Relaxed point defects in FeIr2 (Immm)

Each is one defect in a periodic cell, named by the atoms that it adds and removes. Nearby atoms may have rearranged, and its site needn't be the most stable one. Unless it was free, the lattice is the bulk crystal's, which may come from another functional.

One interstitial H atom (Fe11HIr22, net moment 29 μB), relaxed in r2SCAN with the lattice free:
34
Lattice="-2.7038 -7.5078 0 0 0 8.0766 -6.7618 1.8778 -4.0383" pbc="T T T"
Ir -8.115 -3.736 -2.703
Ir -5.412 0.027 -2.702
Ir -6.763 -5.608 -1.339
Ir -6.759 -1.862 -1.34
Ir -4.061 -1.854 -1.342
Fe -2.706 -7.487 -0.002
Fe -2.81 -3.785 -0.002
Fe -8.102 -3.717 -0.002
Fe -5.423 -3.734 -0.002
H -1.35 -2.839 -0.002
Fe -5.41 0.016 -0.002
Fe -2.714 0.022 -0.002
Ir -6.763 -5.608 1.335
Ir -4.059 -5.619 1.334
Ir -6.759 -1.862 1.336
Ir -4.061 -1.854 1.337
Ir -1.356 -1.806 1.417
Ir -2.695 -7.468 2.708
Ir -8.115 -3.736 2.698
Ir -5.408 -3.739 2.695
Ir -2.71 -3.744 2.7
Ir -5.412 0.027 2.698
Ir -2.723 0.036 2.707
Fe -6.78 -5.598 4.036
Fe -4.061 -5.608 4.036
Fe -6.653 -1.909 4.036
Fe -4.042 -1.858 4.036
Fe -1.356 -1.856 4.036
Ir -2.695 -7.468 5.364
Ir -5.408 -3.739 5.378
Ir -2.71 -3.744 5.373
Ir -2.723 0.036 5.365
Ir -4.059 -5.619 6.738
Ir -1.356 -1.806 6.655

One interstitial B atom (BFe24Ir48, net moment 64.5 μB), relaxed in r2SCAN with the lattice free:
73
Lattice="0 -7.4971 8.0848 -8.127 7.4971 0 -16.2541 14.9941 -16.1696" pbc="T T T"
B -17.599 14.988 -14.811
Ir -23.002 20.597 -14.848
Ir -21.663 18.736 -13.46
Ir -19.036 14.988 -13.367
Fe -17.599 13.099 -12.094
Fe -14.882 13.106 -12.123
Fe -20.316 16.869 -12.123
Ir -16.242 11.233 -10.798
Ir -13.536 11.239 -10.8
Ir -18.946 14.988 -10.751
Ir -16.252 14.988 -10.751
Ir -14.883 9.373 -9.436
Ir -12.184 9.368 -9.43
Ir -20.311 13.11 -9.43
Ir -17.599 13.108 -9.424
Ir -14.887 13.11 -9.43
Fe -24.271 14.988 -8.178
Fe -10.829 7.491 -8.071
Fe -13.536 11.239 -8.091
Fe -18.972 11.254 -8.108
Fe -16.226 11.254 -8.108
Fe -21.64 14.988 -8.09
Ir -14.875 9.378 -6.763
Ir -12.178 9.369 -6.752
Ir -17.599 9.518 -6.779
Ir -20.305 13.109 -6.752
Ir -17.599 13.108 -6.753
Ir -14.893 13.109 -6.752
Ir -13.517 7.491 -5.4
Ir -10.822 7.491 -5.394
Ir -8.123 7.491 -5.394
Ir -18.966 11.246 -5.368
Ir -16.232 11.246 -5.368
Ir -13.536 11.239 -5.376
Ir -16.162 7.491 -5.282
Fe -12.192 5.626 -4.049
Fe -9.472 5.625 -4.05
Fe -6.752 5.626 -4.049
Fe -17.599 9.379 -4.009
Fe -14.882 9.372 -4.038
Fe -12.192 9.355 -4.049
Ir -10.829 3.748 -2.713
Ir -8.115 3.748 -2.713
Ir -5.409 3.742 -2.715
Ir -13.538 7.491 -2.711
Ir -10.831 7.491 -2.714
Ir -4.061 1.876 -1.352
Ir -12.188 5.608 -1.352
Ir -9.472 5.609 -1.367
Ir -6.756 5.608 -1.352
Ir -9.472 1.874 -1.339
Ir -6.76 1.871 -1.345
Fe -10.927 7.491 -0.093
Fe -8.115 -0.006 0.014
Fe -10.845 3.727 -0.023
Fe -8.099 3.727 -0.023
Fe -5.409 3.742 -0.007
Fe -13.558 7.491 -0.005
Ir -9.472 1.873 1.332
Ir -6.766 1.872 1.333
Ir -4.069 1.881 1.322
Ir -9.472 5.464 1.306
Ir -12.196 5.603 1.322
Ir -5.427 -0.006 2.685
Ir -10.839 3.735 2.716
Ir -8.105 3.735 2.716
Fe -4.062 -1.888 4.046
Fe -9.472 1.859 4.035
Fe -6.752 1.858 4.036
Ir -2.702 -3.761 5.372
Ir -8.114 -0.006 5.371
Ir -5.406 -0.006 5.374
Ir -1.345 -5.622 6.718

One interstitial N atom (Fe24Ir48N, net moment 64.2 μB), relaxed in r2SCAN with the lattice free:
73
Lattice="0 -7.5164 8.0712 -8.1233 7.5164 0 -16.2466 15.0328 -16.1423" pbc="T T T"
Ir -23.011 20.676 -14.804
Ir -18.973 15.077 -13.418
Ir -21.664 18.795 -13.449
Fe -14.899 13.15 -12.106
Fe -17.605 13.156 -12.086
Fe -20.33 16.928 -12.1
Ir -16.253 11.277 -10.767
Ir -13.546 11.279 -10.771
Ir -18.964 15.04 -10.765
Ir -14.897 9.393 -9.415
Ir -12.205 9.379 -9.416
Ir -20.313 13.159 -9.416
Ir -17.605 13.155 -9.412
Ir -14.897 13.159 -9.416
Fe -16.232 7.543 -8.075
Fe -18.965 11.279 -8.075
Fe -16.245 11.279 -8.075
Fe -13.59 11.281 -8.075
Fe -21.672 15.024 -8.075
Fe -18.962 15.023 -8.075
Fe -16.248 15.023 -8.075
Ir -17.605 9.404 -6.744
Ir -14.897 9.393 -6.734
Ir -12.205 9.379 -6.733
Ir -20.313 13.159 -6.733
Ir -17.605 13.155 -6.738
Ir -14.897 13.159 -6.733
Ir -13.553 7.509 -5.364
Ir -10.841 7.524 -5.385
Ir -18.957 11.277 -5.382
Ir -16.253 11.277 -5.382
Ir -13.546 11.279 -5.378
Ir -16.238 7.561 -5.347
Fe -9.482 5.64 -4.063
Fe -12.188 5.633 -4.044
Fe -6.775 5.633 -4.044
Fe -17.605 9.407 -4.028
Fe -14.88 9.412 -4.029
Fe -12.207 9.412 -4.049
Ir -10.847 3.737 -2.715
Ir -8.117 3.737 -2.715
Ir -5.417 3.763 -2.7
Ir -16.246 7.524 -2.694
Ir -13.533 7.509 -2.714
Ir -10.849 7.561 -2.731
Ir -9.482 5.749 -1.503
Ir -9.482 1.858 -1.344
Ir -6.759 1.862 -1.345
Ir -4.066 1.877 -1.344
Ir -12.199 5.643 -1.346
Ir -6.764 5.643 -1.346
Fe -2.732 0.026 -0.004
Fe -11.023 3.635 -0.004
Fe -7.941 3.635 -0.004
Fe -5.373 3.765 -0.004
N -9.482 4.568 -0.004
Fe -13.538 7.508 -0.004
Ir -9.482 1.858 1.337
Ir -6.759 1.862 1.338
Ir -4.066 1.877 1.337
Ir -12.199 5.643 1.339
Ir -9.482 5.749 1.496
Ir -8.123 0.007 2.687
Ir -5.41 -0.008 2.707
Ir -10.847 3.737 2.708
Ir -8.117 3.737 2.708
Fe -4.065 -1.883 4.036
Fe -9.482 1.89 4.02
Fe -6.757 1.896 4.022
Ir -8.114 0.044 5.34
Ir -2.71 -3.756 5.375
Ir -5.43 -0.008 5.357
Ir -1.358 -5.628 6.737

One interstitial C atom (CFe24Ir48, net moment 64.7 μB), relaxed in r2SCAN with the lattice free:
73
Lattice="0 -7.4992 8.0804 -8.1237 7.4992 0 -16.2474 14.9984 -16.1607" pbc="T T T"
Ir -22.956 20.615 -14.917
C -16.245 13.116 -13.493
Ir -18.974 15.011 -13.457
Ir -21.639 18.72 -13.457
Fe -17.659 13.116 -12.064
Fe -14.831 13.116 -12.064
Fe -20.307 16.866 -12.131
Ir -16.245 11.229 -10.763
Ir -13.533 11.238 -10.789
Ir -18.957 14.994 -10.789
Ir -14.886 9.371 -9.428
Ir -12.183 9.366 -9.427
Ir -20.308 13.116 -9.432
Ir -17.605 13.116 -9.427
Ir -14.885 13.116 -9.427
Fe -18.966 11.249 -8.092
Fe -13.524 11.249 -8.092
Fe -16.245 11.25 -8.091
Fe -21.656 14.994 -8.1
Fe -18.966 14.983 -8.092
Fe -16.245 14.982 -8.091
Ir -17.609 9.376 -6.768
Ir -14.881 9.376 -6.768
Ir -12.183 9.366 -6.767
Ir -20.295 13.116 -6.745
Ir -17.595 13.116 -6.749
Ir -14.894 13.116 -6.749
Ir -13.515 7.512 -5.377
Ir -10.826 7.494 -5.39
Ir -8.121 7.492 -5.389
Ir -16.245 7.624 -5.373
Ir -18.95 11.239 -5.39
Ir -16.245 11.241 -5.389
Ir -13.54 11.239 -5.39
Fe -12.173 5.617 -4.054
Fe -9.479 5.617 -4.069
Fe -6.763 5.617 -4.069
Fe -12.183 9.366 -4.051
Fe -17.612 9.38 -4.038
Fe -14.877 9.38 -4.038
Ir -10.831 3.74 -2.712
Ir -8.121 3.739 -2.718
Ir -5.411 3.74 -2.712
Ir -16.245 7.504 -2.683
Ir -13.533 7.495 -2.709
Ir -10.831 7.494 -2.712
Ir -8.121 7.495 -2.718
Ir -12.181 5.617 -1.352
Ir -9.472 5.617 -1.382
Ir -6.77 5.617 -1.382
Ir -9.48 1.862 -1.348
Ir -6.763 1.862 -1.348
Ir -4.059 1.867 -1.347
Fe -8.121 3.72 -0.058
Fe -10.833 3.739 -0.019
Fe -5.409 3.739 -0.019
Fe -13.524 7.484 -0.011
Fe -10.833 7.495 -0.019
Ir -9.533 5.617 1.244
Ir -9.485 1.858 1.312
Ir -6.757 1.858 1.312
Ir -4.059 1.867 1.314
Ir -12.194 5.617 1.336
Ir -5.416 -0.005 2.69
Ir -8.121 3.61 2.707
Ir -10.851 3.722 2.703
Fe -4.069 -1.882 4.026
Fe -9.488 1.854 4.042
Fe -6.754 1.854 4.042
Ir -2.709 -3.761 5.371
Ir -5.411 -0.006 5.368
Ir -1.356 -5.627 6.732
Fe -8.121 0.014 8.022

One interstitial O atom (Fe24Ir48O, net moment 64.9 μB), relaxed in r2SCAN with the lattice free:
73
Lattice="0 -7.5271 8.073 -8.1238 7.5271 0 -16.2476 15.0542 -16.1459" pbc="T T T"
Ir -23.007 20.677 -14.82
Ir -21.638 18.783 -13.472
Fe -17.839 13.004 -12.12
Fe -14.654 13.004 -12.12
O -16.246 13.979 -12.12
Fe -20.296 16.918 -12.12
Ir -16.246 11.252 -10.782
Ir -13.514 11.256 -10.768
Ir -18.954 15.053 -10.775
Ir -14.888 9.406 -9.427
Ir -12.173 9.393 -9.407
Ir -17.609 13.149 -9.42
Ir -14.883 13.149 -9.42
Ir -20.309 13.175 -9.424
Fe -8.122 7.517 -8.053
Fe -18.972 11.305 -8.097
Fe -16.246 11.3 -8.101
Fe -13.52 11.305 -8.097
Fe -21.665 15.041 -8.091
Fe -18.951 15.041 -8.076
Ir -12.196 9.393 -6.76
Ir -17.618 9.452 -6.779
Ir -14.875 9.452 -6.779
Ir -20.307 13.175 -6.743
Ir -17.597 13.167 -6.739
Ir -14.895 13.167 -6.739
Ir -16.246 7.665 -5.581
Ir -13.538 7.526 -5.392
Ir -10.833 7.528 -5.388
Ir -8.122 7.521 -5.383
Ir -18.954 11.281 -5.392
Ir -16.246 11.294 -5.376
Ir -13.538 11.281 -5.392
Fe -12.118 5.645 -4.047
Fe -9.482 5.643 -4.047
Fe -6.763 5.643 -4.047
Fe -17.613 9.428 -4.047
Fe -14.879 9.428 -4.047
Fe -12.196 9.391 -4.047
Ir -10.831 3.754 -2.702
Ir -8.122 3.767 -2.718
Ir -5.414 3.754 -2.702
Ir -13.538 7.526 -2.702
Ir -10.833 7.528 -2.706
Ir -8.122 7.521 -2.711
Ir -16.246 7.665 -2.513
Ir -12.183 5.647 -1.351
Ir -9.473 5.64 -1.355
Ir -6.772 5.64 -1.355
Ir -9.494 1.925 -1.315
Ir -6.751 1.925 -1.315
Ir -4.072 1.866 -1.334
Fe -10.848 3.778 0.003
Fe -8.122 3.773 0.007
Fe -5.396 3.778 0.003
Fe -13.541 7.514 -0.003
Fe -10.828 7.514 -0.018
Fe -8.122 7.517 -0.041
Ir -9.481 1.879 1.333
Ir -6.764 1.879 1.333
Ir -4.049 1.866 1.313
Ir -12.186 5.647 1.33
Ir -9.485 5.622 1.326
Ir -5.412 0 2.685
Ir -2.707 -0.001 2.681
Ir -10.855 3.729 2.674
Ir -8.122 3.725 2.687
Fe -4.127 -1.882 4.026
Fe -9.48 1.864 4.026
Fe -6.765 1.864 4.026
Ir -2.731 -3.798 5.378
Ir -5.412 0 5.367
Ir -1.357 -5.648 6.719

One interstitial He atom (Fe24HeIr48, net moment 64.5 μB), relaxed in r2SCAN with the lattice free:
73
Lattice="0 -7.5219 8.0433 -8.1311 7.5219 0 -16.2621 15.0438 -16.0865" pbc="T T T"
Ir -23.027 20.724 -14.742
Ir -18.981 15.061 -13.39
Ir -21.682 18.818 -13.397
Fe -17.617 13.164 -12.072
Fe -14.91 13.161 -12.066
Fe -20.325 16.952 -12.064
Ir -16.268 11.296 -10.735
Ir -13.553 11.296 -10.733
Ir -18.981 15.052 -10.739
Ir -14.908 9.41 -9.384
Ir -12.208 9.388 -9.388
Ir -20.326 13.182 -9.385
Ir -17.617 13.175 -9.38
Ir -14.908 13.182 -9.385
Fe -13.552 7.534 -8.043
Fe -16.259 7.552 -8.043
Fe -18.966 11.296 -8.043
Fe -16.269 11.296 -8.043
Fe -13.669 11.296 -8.043
Fe -18.975 15.039 -8.043
Fe -16.26 15.039 -8.043
Ir -17.617 9.417 -6.707
Ir -14.908 9.41 -6.702
Ir -12.208 9.388 -6.698
Ir -20.326 13.182 -6.702
Ir -17.617 13.175 -6.706
Ir -14.908 13.182 -6.702
Ir -18.966 11.296 -5.351
Ir -16.268 11.296 -5.351
Ir -13.553 11.296 -5.353
Ir -16.253 7.539 -5.347
Ir -13.552 7.534 -5.338
Ir -10.85 7.53 -5.347
Fe -12.193 5.639 -4.021
Fe -9.486 5.642 -4.014
Fe -6.779 5.639 -4.021
Fe -17.617 9.428 -4.014
Fe -14.91 9.43 -4.021
Fe -12.194 9.43 -4.023
Ir -10.826 3.774 -2.651
Ir -8.147 3.774 -2.651
Ir -5.42 3.774 -2.69
Ir -16.254 7.53 -2.696
Ir -13.552 7.534 -2.705
Ir -10.85 7.539 -2.697
Ir -9.486 1.805 -1.363
Ir -9.486 5.744 -1.364
Ir -6.764 1.866 -1.345
Ir -4.064 1.888 -1.341
Ir -12.208 5.68 -1.344
Ir -6.764 5.68 -1.344
Fe -5.42 0.013 0
Fe -2.713 0.03 0
Fe -11.225 3.77 0
He -9.486 3.779 0
Fe -7.748 3.77 0
Fe -5.304 3.774 0
Ir -6.764 1.866 1.345
Ir -4.064 1.888 1.341
Ir -12.208 5.68 1.344
Ir -9.486 1.805 1.363
Ir -9.486 5.744 1.364
Ir -8.122 0.008 2.696
Ir -5.421 0.012 2.705
Ir -10.826 3.774 2.651
Ir -8.147 3.774 2.651
Fe -4.062 -1.883 4.021
Fe -9.486 1.906 4.014
Fe -6.779 1.908 4.021
Ir -8.122 0.018 5.347
Ir -5.421 0.012 5.338
Ir -2.704 -3.748 5.351
Ir -1.355 -5.627 6.707
